Relaxed structures from a DFT study of CH2CHCHCH2O adsorbed on Ir(211)

They can include metastable forms and reference structures, such as a clean host or a free molecule. Learned potentials proposed many of the starting structures, and made any amorphous part.

A slab (C4H6Ir72O), relaxed in rev-vdW-DF2 with the first 36 atoms held:
83
Lattice="10.5678 0 0 -2.1136 10.3543 0 0 0 25" pbc="T T F"
Ir 9.511 0.863 6
Ir 7.397 2.589 6
Ir 5.284 4.314 6
Ir 3.17 6.04 6
Ir 1.057 7.766 6
Ir -1.057 9.492 6
Ir 3.523 0 6.788
Ir 1.409 1.726 6.788
Ir -0.705 3.451 6.788
Ir 7.75 5.177 6.788
Ir 5.636 6.903 6.788
Ir 3.523 8.629 6.788
Ir 5.988 0.863 7.575
Ir 3.875 2.589 7.575
Ir 1.761 4.314 7.575
Ir -0.352 6.04 7.575
Ir 8.102 7.766 7.575
Ir 5.988 9.492 7.575
Ir 0 0 8.363
Ir 8.454 1.726 8.363
Ir 6.341 3.451 8.363
Ir 4.227 5.177 8.363
Ir 2.114 6.903 8.363
Ir 0 8.629 8.363
Ir 2.466 0.863 9.151
Ir 0.352 2.589 9.151
Ir 8.806 4.314 9.151
Ir 6.693 6.04 9.151
Ir 4.579 7.766 9.151
Ir 2.466 9.492 9.151
Ir 7.045 0 9.938
Ir 4.932 1.726 9.938
Ir 2.818 3.451 9.938
Ir 0.705 5.177 9.938
Ir -1.409 6.903 9.938
Ir 7.045 8.629 9.938
Ir 9.499 0.841 10.719
Ir 7.382 2.569 10.717
Ir 5.264 4.288 10.716
Ir 3.149 6.018 10.717
Ir 1.041 7.748 10.717
Ir -1.071 9.473 10.717
Ir 1.394 1.703 11.456
Ir 9.849 3.424 11.459
Ir 7.732 5.156 11.455
Ir 5.612 6.873 11.46
Ir 3.504 8.606 11.454
Ir 1.396 10.333 11.454
Ir 5.998 0.874 12.269
Ir 3.884 2.59 12.305
Ir 1.787 4.312 12.285
Ir -0.336 6.039 12.253
Ir 8.103 7.78 12.253
Ir 5.986 9.519 12.284
Ir 0.008 0.008 13.148
Ir 8.467 1.733 13.126
Ir 6.349 3.462 13.123
Ir 4.229 5.182 13.119
Ir 2.119 6.899 13.145
Ir 0.002 8.635 13.151
Ir 2.448 0.84 13.774
Ir 0.362 2.593 13.781
Ir 8.791 4.306 13.773
Ir 6.692 6.026 13.774
Ir 4.576 7.752 13.78
Ir 2.453 9.448 13.761
Ir 4.875 1.661 14.544
Ir 0.616 5.138 14.501
Ir 9.102 6.837 14.497
Ir 7.007 8.538 14.501
Ir 4.882 10.271 14.547
Ir 2.774 3.389 14.586
H 7.929 1.583 16.446
H 5.982 3.236 16.409
C 7.235 0.733 16.48
C 5.272 2.401 16.482
O 3.165 3.658 16.462
C 5.821 1.077 16.608
H 5.165 0.306 17.026
H 5.466 10.282 17.14
C 3.968 2.731 17.186
H 3.394 1.801 17.359
H 4.174 3.202 18.167

A slab (C4H6Ir72O), relaxed in rev-vdW-DF2 with the first 36 atoms held:
83
Lattice="10.5678 0 0 -2.1136 10.3543 0 0 0 25" pbc="T T F"
Ir 9.511 0.863 6
Ir 7.397 2.589 6
Ir 5.284 4.314 6
Ir 3.17 6.04 6
Ir 1.057 7.766 6
Ir -1.057 9.492 6
Ir 3.523 0 6.788
Ir 1.409 1.726 6.788
Ir -0.705 3.451 6.788
Ir 7.75 5.177 6.788
Ir 5.636 6.903 6.788
Ir 3.523 8.629 6.788
Ir 5.988 0.863 7.575
Ir 3.875 2.589 7.575
Ir 1.761 4.314 7.575
Ir -0.352 6.04 7.575
Ir 8.102 7.766 7.575
Ir 5.988 9.492 7.575
Ir 0 0 8.363
Ir 8.454 1.726 8.363
Ir 6.341 3.451 8.363
Ir 4.227 5.177 8.363
Ir 2.114 6.903 8.363
Ir 0 8.629 8.363
Ir 2.466 0.863 9.151
Ir 0.352 2.589 9.151
Ir 8.806 4.314 9.151
Ir 6.693 6.04 9.151
Ir 4.579 7.766 9.151
Ir 2.466 9.492 9.151
Ir 7.045 0 9.938
Ir 4.932 1.726 9.938
Ir 2.818 3.451 9.938
Ir 0.705 5.177 9.938
Ir -1.409 6.903 9.938
Ir 7.045 8.629 9.938
Ir 9.492 0.848 10.715
Ir 7.383 2.571 10.718
Ir 5.272 4.295 10.718
Ir 3.155 6.014 10.721
Ir 1.038 7.74 10.717
Ir -1.072 9.471 10.716
Ir 1.387 1.701 11.457
Ir 9.847 3.432 11.457
Ir 7.734 5.157 11.457
Ir 5.621 6.882 11.457
Ir 3.5 8.595 11.463
Ir 1.392 10.332 11.455
Ir 6.002 0.864 12.254
Ir 3.871 2.606 12.253
Ir 1.753 4.343 12.294
Ir -0.36 6.05 12.301
Ir 8.106 7.781 12.262
Ir 6.006 9.502 12.268
Ir -0.002 0.007 13.128
Ir 8.46 1.726 13.147
Ir 4.239 5.184 13.146
Ir 2.12 6.902 13.129
Ir 0.008 8.641 13.122
Ir 6.348 3.455 13.151
Ir 2.461 0.842 13.772
Ir 0.353 2.58 13.779
Ir 8.797 4.284 13.774
Ir 6.684 6.019 13.772
Ir 4.578 7.761 13.781
Ir 2.451 9.485 13.775
Ir 4.878 1.655 14.497
Ir 2.795 3.352 14.5
Ir 4.85 10.295 14.501
Ir 0.646 5.101 14.578
Ir 9.141 6.871 14.555
Ir 6.971 8.542 14.552
H -0.822 9.01 16.207
O 0.901 5.525 16.445
C -1.584 8.242 16.384
C 7.613 8.732 16.549
H 0.937 7.589 16.62
C -1.114 6.918 16.666
H 7.543 9.788 16.838
C 0.356 6.722 16.991
H 8.766 6.214 17.153
H 6.956 8.088 17.152
H 0.501 6.651 18.086

A slab (C4H6Ir72O), relaxed in rev-vdW-DF2 with the first 36 atoms held:
83
Lattice="10.5678 0 0 -2.1136 10.3543 0 0 0 25" pbc="T T F"
Ir 9.511 0.863 6
Ir 7.397 2.589 6
Ir 5.284 4.314 6
Ir 3.17 6.04 6
Ir 1.057 7.766 6
Ir -1.057 9.492 6
Ir 3.523 0 6.788
Ir 1.409 1.726 6.788
Ir -0.705 3.451 6.788
Ir 7.75 5.177 6.788
Ir 5.636 6.903 6.788
Ir 3.523 8.629 6.788
Ir 5.988 0.863 7.575
Ir 3.875 2.589 7.575
Ir 1.761 4.314 7.575
Ir -0.352 6.04 7.575
Ir 8.102 7.766 7.575
Ir 5.988 9.492 7.575
Ir 0 0 8.363
Ir 8.454 1.726 8.363
Ir 6.341 3.451 8.363
Ir 4.227 5.177 8.363
Ir 2.114 6.903 8.363
Ir 0 8.629 8.363
Ir 2.466 0.863 9.151
Ir 0.352 2.589 9.151
Ir 8.806 4.314 9.151
Ir 6.693 6.04 9.151
Ir 4.579 7.766 9.151
Ir 2.466 9.492 9.151
Ir 7.045 0 9.938
Ir 4.932 1.726 9.938
Ir 2.818 3.451 9.938
Ir 0.705 5.177 9.938
Ir -1.409 6.903 9.938
Ir 7.045 8.629 9.938
Ir 9.497 0.845 10.717
Ir 7.385 2.569 10.717
Ir 5.267 4.296 10.719
Ir 3.153 6.016 10.722
Ir 1.036 7.744 10.72
Ir -1.072 9.474 10.716
Ir 1.391 1.709 11.456
Ir 9.849 3.427 11.458
Ir 7.734 5.15 11.458
Ir 5.62 6.886 11.453
Ir 3.495 8.601 11.464
Ir 1.392 10.333 11.453
Ir 5.991 0.886 12.268
Ir 3.877 2.596 12.259
Ir 1.764 4.32 12.317
Ir -0.328 6.037 12.287
Ir 8.119 7.765 12.252
Ir 5.987 9.504 12.253
Ir 8.447 1.728 13.143
Ir 6.349 3.456 13.133
Ir 4.235 5.186 13.13
Ir 2.115 6.909 13.124
Ir 0.009 8.63 13.146
Ir 0.002 0.006 13.151
Ir 2.451 0.822 13.762
Ir 0.312 2.558 13.771
Ir 8.812 4.318 13.782
Ir 6.672 6.031 13.771
Ir 4.577 7.752 13.775
Ir 2.462 9.497 13.786
Ir 4.862 1.671 14.549
Ir 2.78 3.363 14.549
Ir 9.067 6.867 14.502
Ir 6.988 8.559 14.498
Ir 4.891 10.27 14.501
Ir 0.649 5.122 14.584
C 4.912 2.636 16.436
C 3.792 3.61 16.459
O 1.034 5.225 16.476
H 5.901 3.096 16.556
H 4.034 4.676 16.553
C 2.441 3.176 16.666
H 2.31 2.117 16.926
H 4.774 1.79 17.132
C 1.331 4.053 17.223
H 0.417 3.435 17.304
H 1.598 4.396 18.241

A slab (C4H6Ir72O), relaxed in rev-vdW-DF2 with the first 36 atoms held:
83
Lattice="10.5678 0 0 -2.1136 10.3543 0 0 0 25" pbc="T T F"
Ir 9.511 0.863 6
Ir 7.397 2.589 6
Ir 5.284 4.314 6
Ir 3.17 6.04 6
Ir 1.057 7.766 6
Ir -1.057 9.492 6
Ir 3.523 0 6.788
Ir 1.409 1.726 6.788
Ir -0.705 3.451 6.788
Ir 7.75 5.177 6.788
Ir 5.636 6.903 6.788
Ir 3.523 8.629 6.788
Ir 5.988 0.863 7.575
Ir 3.875 2.589 7.575
Ir 1.761 4.314 7.575
Ir -0.352 6.04 7.575
Ir 8.102 7.766 7.575
Ir 5.988 9.492 7.575
Ir 0 0 8.363
Ir 8.454 1.726 8.363
Ir 6.341 3.451 8.363
Ir 4.227 5.177 8.363
Ir 2.114 6.903 8.363
Ir 0 8.629 8.363
Ir 2.466 0.863 9.151
Ir 0.352 2.589 9.151
Ir 8.806 4.314 9.151
Ir 6.693 6.04 9.151
Ir 4.579 7.766 9.151
Ir 2.466 9.492 9.151
Ir 7.045 0 9.938
Ir 4.932 1.726 9.938
Ir 2.818 3.451 9.938
Ir 0.705 5.177 9.938
Ir -1.409 6.903 9.938
Ir 7.045 8.629 9.938
Ir 9.499 0.839 10.717
Ir 7.383 2.563 10.718
Ir 5.267 4.294 10.716
Ir 3.15 6.019 10.713
Ir 1.042 7.747 10.717
Ir -1.071 9.472 10.716
Ir 1.401 1.704 11.455
Ir 9.845 3.421 11.455
Ir 7.735 5.156 11.454
Ir 5.618 6.88 11.455
Ir 3.503 8.612 11.457
Ir 1.395 10.335 11.461
Ir 5.986 0.882 12.303
Ir 3.9 2.58 12.292
Ir 1.79 4.303 12.274
Ir -0.334 6.047 12.255
Ir 8.107 7.779 12.262
Ir 5.983 9.511 12.274
Ir 8.456 1.728 13.13
Ir 6.358 3.458 13.11
Ir 4.237 5.181 13.115
Ir 2.119 6.899 13.138
Ir 0.001 0.007 13.152
Ir 0.011 8.634 13.156
Ir 2.427 0.831 13.769
Ir 0.347 2.57 13.77
Ir 8.803 4.307 13.772
Ir 6.696 6.02 13.772
Ir 4.576 7.737 13.769
Ir 2.459 9.463 13.766
Ir 0.642 5.096 14.499
Ir 9.113 6.824 14.499
Ir 7.007 8.534 14.494
Ir 4.906 1.657 14.607
Ir 2.699 3.463 14.565
Ir 4.926 10.248 14.555
O 4.196 3.24 15.954
C 6.236 1.188 16.593
C 7.115 0.039 16.661
C 4.802 1.106 16.675
H 6.697 2.18 16.659
H 4.364 0.127 16.892
H 8.138 0.249 16.991
C 4.028 2.338 17.088
H 4.581 9.482 17.103
H 2.963 2.104 17.237
H 4.418 2.854 17.983

A slab (C4H6Ir72O), relaxed in rev-vdW-DF2 with the first 36 atoms held:
83
Lattice="10.5678 0 0 -2.1136 10.3543 0 0 0 25" pbc="T T F"
Ir 9.511 0.863 6
Ir 7.397 2.589 6
Ir 5.284 4.314 6
Ir 3.17 6.04 6
Ir 1.057 7.766 6
Ir -1.057 9.492 6
Ir 3.523 0 6.788
Ir 1.409 1.726 6.788
Ir -0.705 3.451 6.788
Ir 7.75 5.177 6.788
Ir 5.636 6.903 6.788
Ir 3.523 8.629 6.788
Ir 5.988 0.863 7.575
Ir 3.875 2.589 7.575
Ir 1.761 4.314 7.575
Ir -0.352 6.04 7.575
Ir 8.102 7.766 7.575
Ir 5.988 9.492 7.575
Ir 0 0 8.363
Ir 8.454 1.726 8.363
Ir 6.341 3.451 8.363
Ir 4.227 5.177 8.363
Ir 2.114 6.903 8.363
Ir 0 8.629 8.363
Ir 2.466 0.863 9.151
Ir 0.352 2.589 9.151
Ir 8.806 4.314 9.151
Ir 6.693 6.04 9.151
Ir 4.579 7.766 9.151
Ir 2.466 9.492 9.151
Ir 7.045 0 9.938
Ir 4.932 1.726 9.938
Ir 2.818 3.451 9.938
Ir 0.705 5.177 9.938
Ir -1.409 6.903 9.938
Ir 7.045 8.629 9.938
Ir 9.497 0.84 10.717
Ir 7.386 2.57 10.715
Ir 5.263 4.293 10.714
Ir 3.148 6.017 10.718
Ir 1.041 7.748 10.717
Ir -1.074 9.473 10.717
Ir 1.391 1.703 11.452
Ir 9.849 3.429 11.458
Ir 7.73 5.155 11.459
Ir 5.612 6.876 11.461
Ir 3.503 8.605 11.454
Ir 1.392 10.333 11.454
Ir 6.007 0.87 12.257
Ir 3.89 2.588 12.3
Ir 1.79 4.304 12.297
Ir -0.337 6.041 12.254
Ir 8.102 7.781 12.254
Ir 5.973 9.52 12.291
Ir 8.462 1.737 13.119
Ir 6.346 3.456 13.127
Ir 4.236 5.187 13.109
Ir -0.002 8.633 13.14
Ir 0.002 0.008 13.152
Ir 2.118 6.904 13.154
Ir 2.418 0.85 13.765
Ir 0.356 2.598 13.785
Ir 8.796 4.303 13.775
Ir 6.687 6.036 13.778
Ir 4.575 7.758 13.783
Ir 2.452 9.444 13.753
Ir 4.82 1.598 14.526
Ir 0.619 5.139 14.507
Ir 9.099 6.837 14.498
Ir 7.004 8.549 14.505
Ir 2.798 3.406 14.59
Ir 4.904 10.329 14.56
H 7.675 2.07 16.234
O 3.505 3.881 16.343
H 5.591 3.866 16.316
C 7.283 1.062 16.405
C 5.86 0.912 16.622
C 4.758 1.858 16.604
C 4.746 3.36 16.825
H 7.929 0.436 17.03
H 3.837 1.415 17.009
H 3.44 10.273 16.971
H 4.787 3.608 17.904
